Relaxed surfaces of Hf2Te3 (R-3)

Miller indices refer to the conventional cell with roughly a = 7.0 Å, c = 19.8 Å. A slab's termination, or an adsorbate's site, needn't be the most stable one. Unless it was free, the lattice is the bulk crystal's, which may come from another functional.

A (2-1-13) slab (16 Hf and 24 Te atoms), relaxed in r2SCAN+rVV10 with the first 20 atoms held:
40
Lattice="7.6962 0 0 3.1513 11.6441 0 0 0 26.0332" pbc="T T F"
Hf 3.151 5.396 10.576
Te 4.465 0.956 11.847
Te 6.532 8.551 11.867
Te 5.571 4.754 11.988
Hf 6.999 2.271 12.114
Hf 8.153 6.125 12.057
Hf 8.997 10.062 12.171
Te 3.883 11.433 12.24
Te 1.837 3.587 12.381
Te 2.922 7.636 12.361
Hf 6.303 10.791 13.652
Te 6.532 2.303 14.943
Te 7.617 6.352 14.923
Te 8.722 10.15 15.064
Hf 3.608 11.521 15.133
Hf 1.301 3.814 15.247
Hf 2.454 7.667 15.19
Te 3.883 5.184 15.316
Te 2.922 1.387 15.437
Te 4.988 8.982 15.457
Te 6.046 10.99 7.994
Te 4.603 7.074 8.591
Te 3.566 3.203 8.658
Te 7.567 2.426 9.089
Te 8.43 6.092 9.093
Te 9.465 9.754 9.126
Hf 5.198 0.818 9.246
Hf 6.973 8.544 9.217
Hf 5.92 4.609 9.29
Hf 3.734 11.532 9.542
Hf 6.276 4.535 16.849
Te 7.523 0.032 18.004
Hf 3.534 5.411 18.028
Hf 2.369 1.267 18.099
Te 9.712 7.831 18.114
Hf 4.494 9.256 18.11
Te 8.734 3.866 18.217
Te 4.753 2.896 18.714
Te 5.933 6.774 18.663
Te 6.669 10.655 19.195

A (2-1-13) slab (16 Hf and 24 Te atoms), relaxed in r2SCAN+rVV10 with the first 11 atoms held:
40
Lattice="7.6962 0 0 3.1513 11.6441 0 0 0 27.445" pbc="T T F"
Hf 7.696 6.248 11.988
Te 1.314 1.809 13.259
Te 3.381 9.404 13.279
Te 2.419 5.607 13.399
Hf 3.848 3.124 13.526
Hf 5.002 6.978 13.469
Hf 5.846 10.915 13.582
Te 5.277 0.641 13.652
Te 6.382 4.439 13.793
Te 7.467 8.489 13.773
Hf 0 0 15.064
Te 2.599 1.505 7.466
Hf 4.503 0.867 9.186
Te 7.232 0.101 9.626
Te 8.051 4.098 10.039
Te 9.108 7.902 9.961
Hf 1.906 1.676 10.366
Te 5.258 6.909 10.51
Hf 3.763 9.344 10.609
Te 4.405 3.169 10.693
Hf 2.72 5.448 10.679
Te 6.318 10.619 10.667
Te 4.359 7.165 16.326
Te 3.393 3.204 16.373
Te 8.428 6.027 16.514
Te 5.592 11.036 16.468
Hf 5.049 0.801 16.597
Te 7.561 2.318 16.634
Hf 6.91 8.403 16.702
Te 9.487 9.764 16.655
Hf 5.876 4.709 16.801
Hf 2.938 5.435 18.212
Hf 6.816 2.793 19.182
Hf 7.797 6.265 19.224
Hf 8.553 9.668 19.199
Te 6.084 8.596 19.483
Te 4.925 0.773 19.611
Te 5.277 4.988 19.72
Te 1.519 3.794 20.117
Te 2.483 7.633 20.098

A (2-1-16) slab (20 Hf and 30 Te atoms), relaxed in r2SCAN+rVV10:
50
Lattice="10.3796 0 0 -4.6732 11.1211 0 0 0 25.6166" pbc="T T F"
Te -0.417 10.716 7.398
Te 1.124 6.978 7.473
Te 2.595 3.274 7.553
Te 9.4 1.755 7.846
Te 6.325 9.144 8.167
Hf 1.705 0.673 8.269
Hf 6.725 0.664 8.272
Hf 0.1 4.476 8.286
Te 7.801 5.476 8.295
Hf -1.359 8.091 8.356
Te 4.094 6.104 9.936
Te 2.885 9.777 9.924
Te 5.703 2.531 9.982
Hf 6.729 7.223 10.332
Hf 0.144 10.779 10.331
Hf 1.494 7.36 10.368
Hf 2.961 3.458 10.469
Te 2.081 0.701 10.946
Te 0.357 4.696 10.978
Te -1.086 8.287 11.092
Te 8.822 1.514 12.291
Te 7.337 5.226 12.371
Te 5.785 9.038 12.392
Hf 1.033 2.615 12.808
Hf 6.223 2.615 12.808
Hf 4.731 6.387 12.781
Hf 3.042 9.964 12.836
Te 5.11 0.004 13.246
Te 1.988 7.313 13.225
Te 3.624 3.716 13.326
Te -1.521 8.064 14.525
Te 1.71 0.534 14.638
Te -0.014 4.529 14.67
Hf 9.485 1.772 15.147
Hf 6.279 8.991 15.248
Hf 7.629 5.572 15.286
Hf 1.044 9.128 15.285
Te 6.743 2.699 15.635
Te 4.888 6.575 15.692
Te 3.679 10.247 15.681
Hf 1.966 0.754 17.33
Hf 0.361 4.557 17.348
Hf 5.722 4.566 17.345
Hf -1.247 8.26 17.26
Te -0.028 10.875 17.321
Te 1.448 7.207 17.45
Te 3.046 3.475 17.771
Te -0.528 1.956 18.063
Te -3.731 9.373 18.144
Te -2.189 5.635 18.218

A (0001) slab (16 Hf and 24 Te atoms), relaxed in r2SCAN+rVV10:
40
Lattice="6.9646 0 0 0 12.063 0 0 0 28.1244" pbc="T T F"
Hf 6.949 0.002 7.971
Te 5.737 2.186 9.037
Te 2.266 4.037 9.026
Te 5.821 5.994 9.038
Te 2.335 8.03 8.999
Te 5.72 9.876 9.015
Te 2.522 12.024 8.967
Hf 3.491 6.017 10.686
Hf 0.083 7.95 10.717
Hf 0.068 12.054 10.726
Hf 3.376 2.065 10.751
Hf 0.04 4.079 10.892
Hf 3.411 9.976 10.874
Te 4.649 0.068 12.419
Te 1.194 1.951 12.532
Te 4.553 4.017 12.507
Te 4.713 7.952 12.489
Te 1.06 9.995 12.512
Te 1.242 6.103 12.56
Hf 3.507 10.035 14.036
Hf 6.94 4.039 14.088
Te 2.289 0.059 15.592
Te 2.422 4.078 15.612
Te 5.734 6.122 15.636
Te 2.24 7.971 15.564
Te 5.893 10.057 15.617
Te 5.798 1.943 15.705
Hf 3.442 9.994 17.233
Hf 0.071 4.097 17.251
Hf 3.415 2.02 17.399
Hf 3.4 6.124 17.408
Hf 6.956 8.056 17.438
Hf 0.106 12.009 17.373
Te 4.727 4.198 19.11
Te 1.147 6.044 19.125
Te 4.626 8.079 19.086
Te 1.217 10.037 19.098
Te 4.71 11.888 19.087
Te 0.96 2.05 19.158
Hf 3.498 2.009 20.153

A (10-11) slab (24 Hf and 36 Te atoms), relaxed in r2SCAN+rVV10:
60
Lattice="7.6962 0 0 -1.3936 12.4218 0 0 0 32.3008" pbc="T T F"
Te -0.276 11.281 7.515
Te 4.728 6.991 7.922
Hf -0.632 8.529 8.299
Te 0.821 6.135 8.684
Te 3.629 12.124 8.837
Te 3.602 3.454 9.592
Hf 5.989 5.024 9.657
Hf 1.236 10.727 9.849
Hf 6.196 12.346 10.15
Hf 3.221 6.175 10.282
Te 6.242 9.593 10.617
Te -0.23 2.777 10.697
Te 3.016 8.922 10.985
Hf 4.911 1.373 11.131
Hf 0.435 7.611 11.252
Te 2.29 0.188 11.906
Te 5.55 6.346 12.052
Te 1.861 5.52 12.776
Te 4.9 11.906 12.811
Hf 7.045 4.221 13.216
Hf 2.405 10.524 13.204
Te 4.48 2.934 13.645
Te -0.032 9.171 13.767
Te 0.745 2.122 14.582
Te 3.847 8.435 14.636
Hf 1.308 7.074 15.208
Hf 5.86 0.957 15.309
Te 6.52 5.67 15.668
Te 1.988 11.917 15.704
Hf 3.151 2.306 16.15
Hf 6.303 8.517 16.15
Te 2.921 5.117 16.597
Te 6.085 11.364 16.632
Hf 0.442 3.655 16.991
Hf 3.601 9.959 17.092
Te 5.558 2.49 17.718
Te 1.062 8.599 17.664
Te 4.94 7.863 18.534
Te 1.822 1.678 18.655
Hf 6.954 0.391 19.085
Hf 2.504 6.51 19.096
Te 0.009 5.127 19.489
Te 3.048 11.513 19.525
Te -0.641 10.688 20.249
Te 4.013 4.423 20.395
Hf 4.474 9.423 21.048
Hf 1.391 3.239 21.17
Te 1.893 8.112 21.316
Te 6.532 1.835 21.603
Te 6.364 7.441 21.684
Hf 1.688 10.858 22.018
Hf 6.409 4.687 22.151
Hf 3.672 6.306 22.452
Hf -1.08 12.01 22.644
Te 2.701 1.158 22.709
Te 1.28 4.909 23.463
Te 4.088 10.899 23.617
Hf 5.541 8.504 24.001
Te 0.181 10.042 24.379
Te 5.185 5.752 24.785

A (11-20) slab (12 Hf and 18 Te atoms), relaxed in r2SCAN+rVV10:
30
Lattice="7.6962 0 0 1.3936 10.2856 0 0 0 24.4075" pbc="T T F"
Te 6.535 6.427 7.124
Te 0.541 2.666 7.514
Te 3.978 9.489 7.487
Hf 0.171 0.089 8.696
Hf 8.227 5.245 8.964
Hf 6.377 8.543 8.953
Hf 2.746 1.589 9.071
Te 3.203 4.373 9.748
Te 5.388 0.985 9.919
Te 1.272 7.777 9.983
Te 4.728 7.731 11.029
Te 6.928 4.1 11.068
Te 1.252 0.773 11.25
Hf 7.254 6.826 12.13
Hf 3.848 0 12.204
Hf 4.545 5.143 12.204
Hf 1.836 3.459 12.277
Te 7.838 9.512 13.157
Te 2.162 6.186 13.34
Te 4.362 2.554 13.379
Te 7.817 2.509 14.424
Te 3.702 9.3 14.488
Te 5.887 5.913 14.659
Hf 6.344 8.697 15.337
Hf 0.863 5.041 15.444
Hf 2.713 1.743 15.455
Hf 8.919 10.196 15.711
Te 5.111 0.797 16.921
Te 8.549 7.62 16.893
Te 2.555 3.859 17.284
